Relaxed structures from a DFT study of the reaction Ge2H6(g) + H* → GeH3* + GeH4(g) (exchange with a surface group; the molecule's Ge atom gives one of its own H atoms to the leaving group, and takes the surface's) at a surface Si atom on H-covered Si(001)-2×1, with one C atom just under the site

They can include metastable forms and reference structures, such as a clean host or a free molecule. Learned potentials proposed many of the starting structures, and made any amorphous part.

A slab (CGe2H54Si111), relaxed in r2SCAN+rVV10 with the first 64 atoms held:
168
Lattice="15.3748 0 0 0 15.3748 0 0 0 27.5" pbc="T T F"
H 1.922 0.789 6
H 5.766 0.789 6
H 9.609 0.789 6
H 13.453 0.789 6
H 1.922 3.055 6
H 5.766 3.055 6
H 9.609 3.055 6
H 13.453 3.055 6
H 1.922 4.633 6
H 5.766 4.633 6
H 9.609 4.633 6
H 13.453 4.633 6
H 1.922 6.899 6
H 5.766 6.899 6
H 9.609 6.899 6
H 13.453 6.899 6
H 1.922 8.476 6
H 5.766 8.476 6
H 9.609 8.476 6
H 13.453 8.476 6
H 1.922 10.742 6
H 5.766 10.742 6
H 9.609 10.742 6
H 13.453 10.742 6
H 1.922 12.32 6
H 5.766 12.32 6
H 9.609 12.32 6
H 13.453 12.32 6
H 1.922 14.586 6
H 5.766 14.586 6
H 9.609 14.586 6
H 13.453 14.586 6
Si 1.922 1.922 6.968
Si 5.766 1.922 6.968
Si 9.609 1.922 6.968
Si 13.453 1.922 6.968
Si 1.922 5.766 6.968
Si 5.766 5.766 6.968
Si 9.609 5.766 6.968
Si 13.453 5.766 6.968
Si 1.922 9.609 6.968
Si 5.766 9.609 6.968
Si 9.609 9.609 6.968
Si 13.453 9.609 6.968
Si 1.922 13.453 6.968
Si 5.766 13.453 6.968
Si 9.609 13.453 6.968
Si 13.453 13.453 6.968
Si 0 1.922 8.327
Si 3.844 1.922 8.327
Si 7.687 1.922 8.327
Si 11.531 1.922 8.327
Si 0 5.766 8.327
Si 3.844 5.766 8.327
Si 7.687 5.766 8.327
Si 11.531 5.766 8.327
Si 0 9.609 8.327
Si 3.844 9.609 8.327
Si 7.687 9.609 8.327
Si 11.531 9.609 8.327
Si 0 13.453 8.327
Si 3.844 13.453 8.327
Si 7.687 13.453 8.327
Si 11.531 13.453 8.327
Si 11.557 0.001 9.687
Si 15.329 0.002 9.689
Si 7.656 3.835 9.665
Si 15.359 3.846 9.687
Si 3.903 3.856 9.695
Si 11.563 3.854 9.691
Si 3.904 7.675 9.695
Si 7.655 7.696 9.665
Si 11.562 7.676 9.689
Si 15.361 7.684 9.685
Si 3.864 11.534 9.68
Si 7.646 11.534 9.679
Si 11.557 11.531 9.689
Si 15.329 11.53 9.69
Si 3.865 15.371 9.679
Si 7.645 15.372 9.679
Si 9.589 7.674 10.949
Si 1.912 0.001 10.957
Si 1.947 3.851 10.963
Si 9.59 3.857 10.951
Si 1.948 7.678 10.962
Si 1.913 11.53 10.96
Si 9.595 11.54 10.956
Si 9.595 15.369 10.953
Si 13.438 0.014 11.14
Si 13.463 3.842 11.118
Si 5.81 3.869 11.142
Si 5.81 7.666 11.146
Si 13.463 7.684 11.112
Si 5.753 11.541 11.112
Si 13.438 11.522 11.143
Si 5.753 15.361 11.112
Si 9.583 1.925 12.246
Si 9.583 9.605 12.245
Si 1.916 1.924 12.271
Si 2.039 5.765 12.291
Si 9.448 5.767 12.294
Si 1.917 9.604 12.271
Si 1.909 13.454 12.274
Si 9.589 13.456 12.284
Si 5.745 1.913 12.484
Si 13.479 5.765 12.503
Si 5.745 9.62 12.493
Si 13.431 9.581 12.539
Si 5.753 13.449 12.531
Si 13.432 13.46 12.532
Si 13.431 1.944 12.551
Si 6.103 5.767 12.593
C 7.899 5.767 13.494
Si 7.753 2.023 13.713
Si 0.169 5.764 13.748
Si 11.393 5.766 13.682
Si 7.756 9.509 13.72
Si 0.11 1.936 13.775
Si 3.736 1.918 13.752
Si 11.366 1.958 13.77
Si 3.924 5.765 13.781
Si 0.102 9.587 13.765
Si 3.733 9.609 13.761
Si 11.373 9.567 13.76
Si 0.091 13.459 13.763
Si 3.72 13.453 13.772
Si 7.778 13.455 13.787
Si 11.401 13.461 13.777
Si 8.261 4.192 14.614
Si 8.263 7.34 14.617
Si 10.658 3.92 14.903
Si 10.661 7.612 14.903
Si 0.712 0.005 14.985
Si 3.121 0.005 14.985
Si 10.777 0.026 14.984
Si 8.369 0.077 14.979
Si 0.773 3.855 14.981
Si 3.188 3.854 14.975
Si 0.767 7.674 14.98
Si 3.182 7.672 14.979
Si 0.684 11.525 14.967
Si 3.083 11.526 14.967
Si 8.408 11.459 14.959
Si 10.806 11.508 14.964
H 7.604 4.397 15.938
H 7.607 7.132 15.942
H 11.03 3.942 16.349
H 11.036 7.594 16.348
H 5.749 9.75 16.348
H 0.18 0.004 16.38
H 3.655 0.012 16.379
H 11.302 0.034 16.382
H 7.841 0.071 16.376
H 3.705 3.804 16.375
H 0.251 3.871 16.38
H 0.242 7.66 16.378
H 3.692 7.714 16.382
H 0.162 11.523 16.366
H 3.555 11.522 16.383
H 7.948 11.47 16.377
H 11.319 11.497 16.367
H 5.767 13.229 16.372
Ge 5.776 10.274 17.784
Ge 5.762 12.686 17.801
H 4.556 9.72 18.514
H 7.038 9.738 18.455
H 4.514 13.215 18.502
H 6.997 13.228 18.515

A slab (CGe2H54Si111), relaxed in r2SCAN+rVV10 with the first 64 atoms held:
168
Lattice="15.3748 0 0 0 15.3748 0 0 0 27.5" pbc="T T F"
H 1.922 0.789 6
H 5.766 0.789 6
H 9.609 0.789 6
H 13.453 0.789 6
H 1.922 3.055 6
H 5.766 3.055 6
H 9.609 3.055 6
H 13.453 3.055 6
H 1.922 4.633 6
H 5.766 4.633 6
H 9.609 4.633 6
H 13.453 4.633 6
H 1.922 6.899 6
H 5.766 6.899 6
H 9.609 6.899 6
H 13.453 6.899 6
H 1.922 8.476 6
H 5.766 8.476 6
H 9.609 8.476 6
H 13.453 8.476 6
H 1.922 10.742 6
H 5.766 10.742 6
H 9.609 10.742 6
H 13.453 10.742 6
H 1.922 12.32 6
H 5.766 12.32 6
H 9.609 12.32 6
H 13.453 12.32 6
H 1.922 14.586 6
H 5.766 14.586 6
H 9.609 14.586 6
H 13.453 14.586 6
Si 1.922 1.922 6.968
Si 5.766 1.922 6.968
Si 9.609 1.922 6.968
Si 13.453 1.922 6.968
Si 1.922 5.766 6.968
Si 5.766 5.766 6.968
Si 9.609 5.766 6.968
Si 13.453 5.766 6.968
Si 1.922 9.609 6.968
Si 5.766 9.609 6.968
Si 9.609 9.609 6.968
Si 13.453 9.609 6.968
Si 1.922 13.453 6.968
Si 5.766 13.453 6.968
Si 9.609 13.453 6.968
Si 13.453 13.453 6.968
Si 0 1.922 8.327
Si 3.844 1.922 8.327
Si 7.687 1.922 8.327
Si 11.531 1.922 8.327
Si 0 5.766 8.327
Si 3.844 5.766 8.327
Si 7.687 5.766 8.327
Si 11.531 5.766 8.327
Si 0 9.609 8.327
Si 3.844 9.609 8.327
Si 7.687 9.609 8.327
Si 11.531 9.609 8.327
Si 0 13.453 8.327
Si 3.844 13.453 8.327
Si 7.687 13.453 8.327
Si 11.531 13.453 8.327
Si 11.558 0 9.689
Si 15.326 0.002 9.689
Si 7.657 3.835 9.663
Si 15.357 3.845 9.686
Si 3.902 3.856 9.694
Si 11.563 3.854 9.691
Si 3.903 7.675 9.695
Si 7.657 7.697 9.665
Si 11.563 7.678 9.692
Si 15.36 7.686 9.688
Si 3.863 11.533 9.679
Si 7.647 11.533 9.678
Si 11.558 11.531 9.69
Si 15.328 11.528 9.692
Si 3.863 15.372 9.677
Si 7.648 15.372 9.676
Si 9.59 3.857 10.95
Si 1.909 0.002 10.953
Si 1.945 3.848 10.958
Si 1.948 7.682 10.965
Si 9.59 7.676 10.951
Si 1.912 11.527 10.96
Si 9.596 11.538 10.956
Si 9.596 15.368 10.954
Si 13.438 0.009 11.148
Si 13.462 3.841 11.118
Si 5.81 3.868 11.138
Si 5.81 7.664 11.141
Si 13.464 7.69 11.121
Si 5.753 11.539 11.108
Si 13.438 11.522 11.148
Si 5.754 15.366 11.103
Si 9.583 1.925 12.246
Si 9.581 9.607 12.25
Si 1.916 1.923 12.27
Si 2.036 5.762 12.284
Si 9.448 5.766 12.293
Si 1.922 9.606 12.282
Si 1.902 13.455 12.266
Si 9.59 13.454 12.283
Si 5.745 1.914 12.48
Si 13.478 5.764 12.503
Si 5.746 9.616 12.489
Si 5.756 13.454 12.514
Si 13.432 13.454 12.546
Si 13.431 1.943 12.553
Si 6.105 5.765 12.587
Si 13.433 9.588 12.555
C 7.898 5.766 13.49
Si 3.738 1.919 13.749
Si 7.751 2.024 13.71
Si 0.169 5.762 13.746
Si 11.392 5.765 13.683
Si 7.751 9.509 13.72
Si 3.723 13.458 13.743
Si 0.111 1.935 13.776
Si 11.364 1.958 13.772
Si 3.925 5.758 13.765
Si 0.112 9.596 13.783
Si 3.744 9.609 13.769
Si 11.366 9.575 13.773
Si 0.099 13.453 13.774
Si 7.773 13.455 13.776
Si 11.392 13.454 13.788
Si 8.258 4.193 14.612
Si 8.261 7.338 14.613
Si 10.655 3.921 14.903
Si 10.658 7.611 14.904
Si 0.719 0.004 14.985
Si 3.128 0 14.974
Si 10.77 0.025 14.985
Si 8.362 0.076 14.973
Si 0.775 3.855 14.98
Si 3.191 3.855 14.97
Si 0.77 7.669 14.981
Si 3.182 7.658 14.965
Si 0.721 11.529 14.991
Si 3.129 11.542 14.97
Si 8.366 11.462 14.975
Si 10.773 11.509 14.985
H 7.599 4.4 15.935
H 7.608 7.126 15.938
H 11.026 3.943 16.349
H 11.03 7.587 16.349
H 0.194 0.005 16.383
H 11.29 0.037 16.385
H 7.829 0.065 16.367
H 3.712 3.811 16.369
H 0.256 3.872 16.38
H 0.254 7.646 16.383
H 3.692 7.649 16.366
H 5.723 9.622 16.399
H 0.199 11.533 16.39
H 7.842 11.483 16.372
H 11.29 11.499 16.386
H 3.682 11.596 16.354
H 3.671 15.367 16.365
H 2.328 9.534 17.729
Ge 5.598 9.291 17.886
H 5.859 7.799 18.063
H 6.677 10.064 18.638
Ge 3.424 9.866 18.737
H 3.347 11.355 19.053
H 3.153 9.082 20.017

A slab (CGe2H54Si111), relaxed in r2SCAN+rVV10 with the first 64 atoms held:
168
Lattice="15.3748 0 0 0 15.3748 0 0 0 27.5" pbc="T T F"
H 1.922 0.789 6
H 5.766 0.789 6
H 9.609 0.789 6
H 13.453 0.789 6
H 1.922 3.055 6
H 5.766 3.055 6
H 9.609 3.055 6
H 13.453 3.055 6
H 1.922 4.633 6
H 5.766 4.633 6
H 9.609 4.633 6
H 13.453 4.633 6
H 1.922 6.899 6
H 5.766 6.899 6
H 9.609 6.899 6
H 13.453 6.899 6
H 1.922 8.476 6
H 5.766 8.476 6
H 9.609 8.476 6
H 13.453 8.476 6
H 1.922 10.742 6
H 5.766 10.742 6
H 9.609 10.742 6
H 13.453 10.742 6
H 1.922 12.32 6
H 5.766 12.32 6
H 9.609 12.32 6
H 13.453 12.32 6
H 1.922 14.586 6
H 5.766 14.586 6
H 9.609 14.586 6
H 13.453 14.586 6
Si 1.922 1.922 6.968
Si 5.766 1.922 6.968
Si 9.609 1.922 6.968
Si 13.453 1.922 6.968
Si 1.922 5.766 6.968
Si 5.766 5.766 6.968
Si 9.609 5.766 6.968
Si 13.453 5.766 6.968
Si 1.922 9.609 6.968
Si 5.766 9.609 6.968
Si 9.609 9.609 6.968
Si 13.453 9.609 6.968
Si 1.922 13.453 6.968
Si 5.766 13.453 6.968
Si 9.609 13.453 6.968
Si 13.453 13.453 6.968
Si 0 1.922 8.327
Si 3.844 1.922 8.327
Si 7.687 1.922 8.327
Si 11.531 1.922 8.327
Si 0 5.766 8.327
Si 3.844 5.766 8.327
Si 7.687 5.766 8.327
Si 11.531 5.766 8.327
Si 0 9.609 8.327
Si 3.844 9.609 8.327
Si 7.687 9.609 8.327
Si 11.531 9.609 8.327
Si 0 13.453 8.327
Si 3.844 13.453 8.327
Si 7.687 13.453 8.327
Si 11.531 13.453 8.327
Si 11.558 -0.001 9.689
Si 15.327 0.001 9.69
Si 7.656 3.836 9.665
Si 15.36 3.847 9.688
Si 3.902 3.857 9.695
Si 11.564 3.854 9.691
Si 3.902 7.674 9.695
Si 7.656 7.695 9.665
Si 11.564 7.677 9.691
Si 15.36 7.684 9.688
Si 3.863 11.534 9.677
Si 7.647 11.534 9.677
Si 11.559 11.531 9.689
Si 15.327 11.53 9.69
Si 3.863 15.372 9.678
Si 7.646 15.372 9.678
Si 9.591 3.855 10.949
Si 9.591 7.675 10.949
Si 1.911 0.001 10.957
Si 1.948 3.853 10.965
Si 1.948 7.678 10.965
Si 1.911 11.531 10.957
Si 9.596 11.54 10.954
Si 9.596 15.366 10.954
Si 13.438 0.008 11.147
Si 13.463 3.842 11.12
Si 5.809 3.87 11.141
Si 5.809 7.661 11.141
Si 13.464 7.689 11.119
Si 5.752 11.542 11.105
Si 13.438 11.523 11.147
Si 5.753 15.365 11.106
Si 9.584 1.924 12.245
Si 9.585 9.608 12.244
Si 1.915 1.924 12.27
Si 2.043 5.766 12.297
Si 9.451 5.765 12.291
Si 1.915 9.607 12.27
Si 1.906 13.453 12.272
Si 9.589 13.453 12.285
Si 5.744 1.914 12.481
Si 13.48 5.766 12.505
Si 5.744 9.617 12.479
Si 5.752 13.453 12.519
Si 13.431 13.453 12.546
Si 13.431 1.942 12.552
Si 6.102 5.765 12.594
Si 13.431 9.588 12.552
C 7.9 5.765 13.489
Si 3.737 1.919 13.75
Si 7.752 2.022 13.709
Si 11.393 5.767 13.685
Si 7.752 9.51 13.705
Si 3.737 9.612 13.749
Si 0.11 1.935 13.775
Si 11.365 1.956 13.771
Si 0.17 5.766 13.75
Si 3.929 5.766 13.794
Si 0.11 9.596 13.775
Si 11.365 9.574 13.772
Si 0.099 13.453 13.774
Si 3.723 13.453 13.759
Si 7.772 13.452 13.778
Si 11.391 13.453 13.789
Si 8.264 4.189 14.606
Si 8.262 7.342 14.602
Si 10.659 3.919 14.903
Si 10.656 7.612 14.905
Si 0.718 0.005 14.986
Si 3.127 0.003 14.978
Si 10.77 0.025 14.985
Si 8.362 0.074 14.973
Si 3.184 3.85 14.978
Si 0.77 3.855 14.981
Si 0.771 7.677 14.982
Si 3.186 7.682 14.978
Si 0.718 11.526 14.986
Si 3.127 11.528 14.977
Si 8.362 11.456 14.974
Si 10.77 11.506 14.986
H 7.609 4.386 15.931
H 7.593 7.147 15.919
H 11.028 3.938 16.349
H 0.19 0.006 16.382
H 3.667 0.003 16.37
H 11.29 0.036 16.385
H 7.829 0.065 16.368
H 3.688 3.783 16.382
H 0.249 3.869 16.381
H 11.024 7.594 16.352
H 0.249 7.663 16.381
H 3.692 7.75 16.381
H 0.19 11.524 16.382
H 3.667 11.528 16.369
H 7.828 11.462 16.368
H 11.29 11.495 16.385
H 5.556 5.843 16.8
H 9.214 5.694 17.854
Ge 5.966 5.499 18.228
H 5.939 3.982 18.383
H 8.218 7.854 18.532
Ge 8.155 6.345 18.739
H 4.936 6.1 19.181
H 8.493 6.043 20.197

A slab (CGeH50Si111), relaxed in r2SCAN+rVV10 with the first 64 atoms held:
163
Lattice="15.3748 0 0 0 15.3748 0 0 0 27.5" pbc="T T F"
H 1.922 0.789 6
H 5.766 0.789 6
H 9.609 0.789 6
H 13.453 0.789 6
H 1.922 3.055 6
H 5.766 3.055 6
H 9.609 3.055 6
H 13.453 3.055 6
H 1.922 4.633 6
H 5.766 4.633 6
H 9.609 4.633 6
H 13.453 4.633 6
H 1.922 6.899 6
H 5.766 6.899 6
H 9.609 6.899 6
H 13.453 6.899 6
H 1.922 8.476 6
H 5.766 8.476 6
H 9.609 8.476 6
H 13.453 8.476 6
H 1.922 10.742 6
H 5.766 10.742 6
H 9.609 10.742 6
H 13.453 10.742 6
H 1.922 12.32 6
H 5.766 12.32 6
H 9.609 12.32 6
H 13.453 12.32 6
H 1.922 14.586 6
H 5.766 14.586 6
H 9.609 14.586 6
H 13.453 14.586 6
Si 1.922 1.922 6.968
Si 5.766 1.922 6.968
Si 9.609 1.922 6.968
Si 13.453 1.922 6.968
Si 1.922 5.766 6.968
Si 5.766 5.766 6.968
Si 9.609 5.766 6.968
Si 13.453 5.766 6.968
Si 1.922 9.609 6.968
Si 5.766 9.609 6.968
Si 9.609 9.609 6.968
Si 13.453 9.609 6.968
Si 1.922 13.453 6.968
Si 5.766 13.453 6.968
Si 9.609 13.453 6.968
Si 13.453 13.453 6.968
Si 0 1.922 8.327
Si 3.844 1.922 8.327
Si 7.687 1.922 8.327
Si 11.531 1.922 8.327
Si 0 5.766 8.327
Si 3.844 5.766 8.327
Si 7.687 5.766 8.327
Si 11.531 5.766 8.327
Si 0 9.609 8.327
Si 3.844 9.609 8.327
Si 7.687 9.609 8.327
Si 11.531 9.609 8.327
Si 0 13.453 8.327
Si 3.844 13.453 8.327
Si 7.687 13.453 8.327
Si 11.531 13.453 8.327
Si 11.56 -0.001 9.689
Si 15.328 0.002 9.691
Si 7.657 3.836 9.665
Si 15.359 3.847 9.688
Si 3.902 3.857 9.695
Si 11.563 3.854 9.691
Si 3.902 7.674 9.695
Si 7.656 7.696 9.665
Si 11.563 7.676 9.692
Si 15.359 7.684 9.688
Si 3.864 11.534 9.678
Si 7.647 11.534 9.677
Si 11.56 11.532 9.687
Si 15.328 11.53 9.69
Si 3.863 15.372 9.677
Si 7.647 15.372 9.677
Si 1.911 0.002 10.958
Si 1.947 3.853 10.964
Si 9.59 3.857 10.952
Si 1.947 7.68 10.964
Si 9.589 7.674 10.951
Si 1.911 11.531 10.957
Si 9.598 11.541 10.952
Si 9.597 15.365 10.953
Si 13.438 0.009 11.148
Si 13.462 3.842 11.12
Si 5.809 3.869 11.141
Si 5.809 7.661 11.141
Si 13.463 7.689 11.12
Si 5.753 11.54 11.107
Si 13.438 11.524 11.146
Si 5.752 15.363 11.105
Si 9.586 1.922 12.243
Si 9.586 9.609 12.241
Si 1.917 1.925 12.272
Si 2.04 5.767 12.294
Si 9.445 5.767 12.297
Si 1.916 9.608 12.27
Si 1.907 13.453 12.273
Si 9.59 13.452 12.284
Si 5.743 1.912 12.479
Si 13.477 5.766 12.506
Si 5.745 9.615 12.482
Si 13.43 9.59 12.55
Si 5.753 13.452 12.519
Si 13.432 13.453 12.546
Si 13.432 1.943 12.553
Si 6.1 5.765 12.595
C 7.895 5.758 13.495
Si 7.752 2.012 13.703
Si 0.168 5.765 13.749
Si 11.389 5.767 13.686
Si 7.757 9.504 13.703
Si 0.112 1.937 13.777
Si 3.738 1.921 13.752
Si 11.366 1.955 13.771
Si 3.924 5.769 13.788
Si 0.108 9.598 13.773
Si 3.737 9.612 13.752
Si 11.365 9.578 13.769
Si 7.773 13.448 13.777
Si 0.099 13.453 13.774
Si 3.724 13.453 13.759
Si 11.391 13.452 13.789
Si 8.263 4.176 14.602
Si 8.254 7.338 14.626
Si 10.657 3.918 14.903
Si 10.652 7.617 14.901
Si 0.718 0.005 14.986
Si 3.128 0.003 14.978
Si 10.77 0.023 14.985
Si 8.363 0.069 14.972
Si 0.775 3.857 14.984
Si 3.191 3.855 14.978
Si 0.765 7.677 14.978
Si 3.177 7.681 14.976
Si 0.718 11.527 14.986
Si 3.127 11.529 14.979
Si 8.361 11.451 14.972
Si 10.769 11.506 14.985
H 7.605 4.36 15.929
H 11.019 7.598 16.349
H 0.191 0.006 16.383
H 3.667 0.003 16.371
H 11.29 0.035 16.385
H 7.828 0.064 16.367
H 3.708 3.803 16.379
H 0.253 3.872 16.383
H 11.021 3.939 16.351
H 0.244 7.663 16.377
H 3.673 7.743 16.383
H 0.19 11.524 16.382
H 3.667 11.529 16.371
H 7.827 11.462 16.367
H 11.291 11.494 16.384
H 5.886 6.38 16.637
Ge 7.202 7.146 16.757
H 6.893 8.552 17.274
H 8.077 6.438 17.787
